Relaxed structures: Fm-3m SrCl2(110) on R-3m KDyS2(10-14)

3 cells of SrCl2(110) on 3 of KDyS2(10-14), with [1-1-2] along [20-2-1]; the film is strained by +1.2% and +0.0% in the plane and −0.4% along its normal. The learned potential PET-MAD placed the film on the substrate, for up to three pairs of terminations. DFT then relaxed up to 6 Å on each side of the interface, with the rest of the substrate held and the rest of the film rigid, and the same atoms of each slab alone.

The interface (48 Cl, 21 Dy, 21 K, 42 S and 24 Sr atoms), relaxed in r2SCAN+rVV10:
156
Lattice="0 8.6279 0 -12.0551 0 0 0 0 51.2" pbc="T T F"
K -12.05 5.969 6.565
K -8.031 5.969 6.565
K -4.013 5.969 6.565
S -10.043 8.453 6.559
S -6.025 8.453 6.559
S -2.007 8.453 6.559
Dy -8.037 1.564 6.944
Dy -4.018 1.564 6.944
Dy 0 1.564 6.944
S -10.044 3.482 6.911
S -6.026 3.482 6.911
S -2.008 3.482 6.911
S -8.036 1.685 9.589
S -4.018 1.685 9.589
S 0.001 1.685 9.589
Dy -10.046 3.602 9.66
Dy -6.028 3.602 9.66
Dy -2.01 3.602 9.66
K -10.044 7.853 9.662
K -6.026 7.853 9.662
K -2.007 7.853 9.662
S -8.037 5.452 9.839
S -4.019 5.452 9.839
S 0 5.452 9.839
S -10.046 3.582 12.437
S -6.028 3.582 12.437
S -2.009 3.582 12.437
K -8.037 1.142 12.618
K -4.018 1.142 12.618
K 0 1.142 12.618
Dy -8.037 5.456 12.618
Dy -4.018 5.456 12.618
Dy 0 5.456 12.618
S -10.046 7.329 12.799
S -6.028 7.329 12.799
S -2.009 7.329 12.799
S -8.037 5.454 15.371
S -4.018 5.454 15.371
S 0 5.454 15.371
K -10.046 3.013 15.552
K -6.028 3.013 15.552
K -2.009 3.013 15.552
Dy -10.046 7.327 15.552
Dy -6.028 7.327 15.552
Dy -2.009 7.327 15.552
S -8.037 0.573 15.733
S -4.018 0.573 15.733
S 0 0.573 15.733
S -10.046 7.325 18.305
S -6.028 7.325 18.305
S -2.009 7.325 18.305
Dy -8.037 0.571 18.486
Dy -4.018 0.571 18.486
Dy 0 0.571 18.486
K -8.037 4.885 18.486
K -4.018 4.885 18.486
K 0 4.885 18.486
S -10.046 2.444 18.667
S -6.028 2.444 18.667
S -2.009 2.444 18.667
S -8.048 0.575 21.235
S -12.05 0.574 21.27
S -4.012 0.566 21.256
K -10.039 6.772 21.335
Dy -10.041 2.416 21.421
Dy -6.029 2.435 21.429
Dy -2.013 2.431 21.433
K -6.037 6.787 21.406
S -12.037 4.318 21.542
K -2.004 6.789 21.504
S -8.049 4.295 21.553
S -4.024 4.343 21.556
S -6.05 2.495 24.126
S -1.993 2.554 24.127
Dy -4.056 4.337 24.237
Dy -11.977 4.454 24.186
S -10.06 2.499 24.349
Dy -8.039 4.456 24.259
S -10.016 6.24 24.282
K -8.077 0.07 24.355
S -6.004 6.298 24.468
K -3.904 0.13 24.584
K -0.075 0.03 24.671
S -1.99 6.062 24.738
Cl -4.597 4.104 27.05
Cl -7.864 4.205 26.997
Cl -11.198 4.997 27.317
Sr -6.113 6.726 27.325
Cl -0.969 1.983 27.437
Cl -8.509 8.412 27.448
Sr -10.109 2.274 27.488
Sr -1.954 4.939 27.615
Cl -3.344 7.566 27.6
Cl -11.062 0.516 29.813
Cl -5.267 0.55 29.752
Sr -2.117 0.561 29.814
Sr -10.062 6.339 29.819
Sr -6.066 3.314 29.898
Cl -3.072 3.413 29.947
Cl -7.057 6.114 29.944
Cl -9.099 3.403 29.956
Cl -0.999 6.368 29.952
Sr -10.096 1.973 32.308
Cl -7.08 1.968 32.309
Cl -1.057 1.98 32.308
Cl -11.099 4.844 32.309
Sr -2.059 4.849 32.308
Cl -5.076 4.856 32.308
Cl -9.094 7.732 32.308
Sr -6.077 7.725 32.308
Cl -3.062 7.72 32.309
Cl -11.099 0.53 34.76
Cl -5.076 0.542 34.76
Sr -2.059 0.535 34.759
Cl -9.094 3.418 34.76
Sr -6.077 3.411 34.759
Cl -3.062 3.406 34.76
Sr -10.096 6.287 34.759
Cl -7.08 6.282 34.76
Cl -1.057 6.294 34.76
Sr -10.096 1.973 37.211
Cl -7.08 1.968 37.212
Cl -1.057 1.98 37.211
Cl -11.099 4.844 37.212
Sr -2.059 4.849 37.211
Cl -5.076 4.856 37.211
Cl -9.094 7.732 37.211
Sr -6.077 7.725 37.211
Cl -3.062 7.72 37.212
Cl -11.099 0.53 39.663
Cl -5.076 0.542 39.663
Sr -2.059 0.535 39.662
Cl -9.094 3.418 39.663
Sr -6.077 3.411 39.662
Cl -3.062 3.406 39.663
Sr -10.096 6.287 39.662
Cl -7.08 6.282 39.663
Cl -1.057 6.294 39.663
Cl -7.097 1.947 42.071
Cl -1.041 2.005 42.069
Cl -11.115 4.823 42.071
Cl -5.059 4.881 42.069
Cl -3.078 7.699 42.071
Cl -9.078 7.757 42.069
Sr -10.095 1.975 42.23
Sr -2.058 4.851 42.23
Sr -6.077 7.727 42.23
Sr -2.063 0.541 44.311
Sr -6.081 3.417 44.311
Sr -10.1 6.293 44.311
Cl -11.129 0.485 44.628
Cl -5.044 0.601 44.629
Cl -3.092 3.361 44.628
Cl -9.063 3.477 44.629
Cl -7.11 6.237 44.628
Cl -1.026 6.353 44.629

The strained slab of Fm-3m SrCl2(110) alone (48 Cl and 24 Sr atoms), relaxed in r2SCAN+rVV10:
72
Lattice="0 8.6279 0 -12.0551 0 0 0 0 30.72" pbc="T T F"
Cl -7.115 1.919 6.718
Cl -1.031 2.033 6.717
Cl -11.133 4.795 6.718
Cl -5.049 4.909 6.717
Cl -3.097 7.671 6.718
Cl -9.068 7.785 6.717
Sr -10.102 1.976 7.032
Sr -2.066 4.852 7.032
Sr -6.084 7.728 7.032
Sr -2.062 0.535 9.114
Sr -6.08 3.411 9.114
Sr -10.098 6.287 9.114
Cl -11.118 0.507 9.275
Cl -5.062 0.566 9.277
Cl -9.08 3.442 9.277
Cl -3.081 3.383 9.275
Cl -7.099 6.259 9.275
Cl -1.044 6.318 9.277
Sr -10.098 1.97 11.681
Cl -7.083 1.966 11.682
Cl -1.06 1.978 11.682
Cl -11.101 4.842 11.682
Sr -2.062 4.846 11.681
Cl -5.078 4.854 11.682
Cl -9.097 7.73 11.682
Sr -6.08 7.722 11.681
Cl -3.065 7.718 11.682
Cl -11.101 0.528 14.134
Cl -5.078 0.54 14.133
Sr -2.062 0.532 14.133
Cl -9.097 3.416 14.133
Sr -6.08 3.408 14.133
Cl -3.065 3.404 14.134
Sr -10.098 6.284 14.133
Cl -7.083 6.28 14.134
Cl -1.06 6.292 14.133
Sr -10.098 1.97 16.584
Cl -7.083 1.966 16.585
Cl -1.06 1.978 16.585
Cl -11.101 4.842 16.585
Sr -2.062 4.846 16.584
Cl -5.078 4.854 16.585
Cl -9.097 7.73 16.585
Sr -6.08 7.722 16.584
Cl -3.065 7.718 16.585
Cl -11.101 0.528 19.037
Cl -5.078 0.54 19.037
Sr -2.062 0.532 19.036
Cl -9.097 3.416 19.037
Sr -6.08 3.408 19.036
Cl -3.065 3.404 19.037
Sr -10.098 6.284 19.036
Cl -7.083 6.28 19.037
Cl -1.06 6.292 19.037
Cl -7.099 1.945 21.445
Cl -1.044 2.002 21.442
Cl -11.118 4.821 21.445
Cl -5.062 4.878 21.442
Cl -3.081 7.697 21.445
Cl -9.08 7.754 21.442
Sr -10.098 1.973 21.604
Sr -2.061 4.849 21.604
Sr -6.08 7.725 21.604
Sr -2.066 0.538 23.685
Sr -6.084 3.414 23.685
Sr -10.102 6.29 23.685
Cl -11.131 0.483 24.002
Cl -5.047 0.598 24.003
Cl -3.095 3.359 24.002
Cl -9.065 3.474 24.003
Cl -7.113 6.235 24.002
Cl -1.028 6.35 24.003
